Relaxed point defects in MoB3 (R-3m)

Each is one defect in a periodic cell, named by the atoms that it adds and removes. Nearby atoms may have rearranged, and its site needn't be the most stable one. Unless it was free, the lattice is the bulk crystal's, which may come from another functional.

One B vacancy (B71Mo24), relaxed in r2SCAN:
95
Lattice="0 0 -9.3531 5.2049 9.0152 0 5.2049 -9.0152 0" pbc="T T T"
B 6.927 3.001 -9.35
B 4.344 -4.514 -9.345
B 6.065 -4.519 -9.347
B 1.746 -2.969 -9.347
B 4.302 -1.49 -9.335
B 9.508 -1.491 -9.336
B 6.071 1.507 -9.35
B 3.49 3.001 -9.342
B 8.671 3.002 -9.348
B 6.026 -7.46 -9.25
Mo 5.207 -3.005 -7.774
Mo 5.206 0.006 -7.809
Mo 10.387 0.025 -7.81
Mo 2.633 1.524 -7.765
Mo 7.803 1.504 -7.784
Mo 2.605 4.507 -7.813
Mo 7.801 4.511 -7.818
Mo 5.214 6.03 -7.791
B 6.071 -7.503 -6.257
B 0.877 -1.488 -6.251
B 1.738 -0.008 -6.276
B 4.355 -7.508 -6.237
B 3.478 -6.004 -6.237
B 6.933 -6.004 -6.234
B 4.332 -4.511 -6.233
B 6.081 -4.514 -6.231
B 1.742 -3.003 -6.234
B 3.462 -3.001 -6.232
B 6.952 -3.003 -6.237
B 8.672 -3.004 -6.236
B 4.337 -1.493 -6.23
B 6.08 -1.494 -6.237
B 9.544 -1.495 -6.241
B 3.474 -0.007 -6.241
B 6.943 -0.008 -6.238
B 8.688 -0.005 -6.244
B 4.357 1.499 -6.234
B 6.069 1.504 -6.231
B 3.48 3.004 -6.245
B 6.937 3.013 -6.235
B 4.335 4.5 -6.24
B 6.078 4.505 -6.238
Mo 5.212 -3.008 -4.699
Mo 2.602 -1.496 -4.651
Mo 7.816 -1.5 -4.657
Mo 2.602 1.496 -4.702
Mo 7.816 1.5 -4.696
Mo 5.212 3.008 -4.654
Mo 5.202 6.007 -4.705
Mo 5.202 -6.007 -4.648
B 4.335 -4.5 -3.113
B 6.078 -4.505 -3.115
B 3.48 -3.004 -3.108
B 6.937 -3.013 -3.118
B 4.357 -1.499 -3.119
B 6.069 -1.504 -3.122
B 1.738 0.008 -3.077
B 3.474 0.007 -3.113
B 6.943 0.008 -3.115
B 8.688 0.005 -3.109
B 0.877 1.488 -3.103
B 4.337 1.493 -3.123
B 6.08 1.494 -3.116
B 9.544 1.495 -3.112
B 1.742 3.003 -3.119
B 3.462 3.001 -3.121
B 6.952 3.003 -3.116
B 8.672 3.004 -3.117
B 4.332 4.511 -3.12
B 6.081 4.514 -3.122
B 3.478 6.004 -3.116
B 6.933 6.004 -3.119
B 4.355 7.508 -3.116
B 6.071 7.503 -3.096
Mo 5.214 -6.03 -1.562
Mo 2.633 -1.524 -1.588
Mo 7.803 -1.504 -1.569
Mo 5.207 3.005 -1.579
Mo 2.605 -4.507 -1.54
Mo 7.801 -4.511 -1.535
Mo 5.206 -0.006 -1.544
Mo 10.387 -0.025 -1.543
B 6.026 7.46 -0.103
B 3.49 -3.001 -0.011
B 6.927 -3.001 -0.003
B 8.671 -3.002 -0.005
B 6.071 -1.507 -0.003
B 3.448 0 0
B 6.934 0 0
B 8.657 0 0
B 4.302 1.49 -0.018
B 9.508 1.491 -0.017
B 1.746 2.969 -0.006
B 4.344 4.514 -0.008
B 6.065 4.519 -0.006
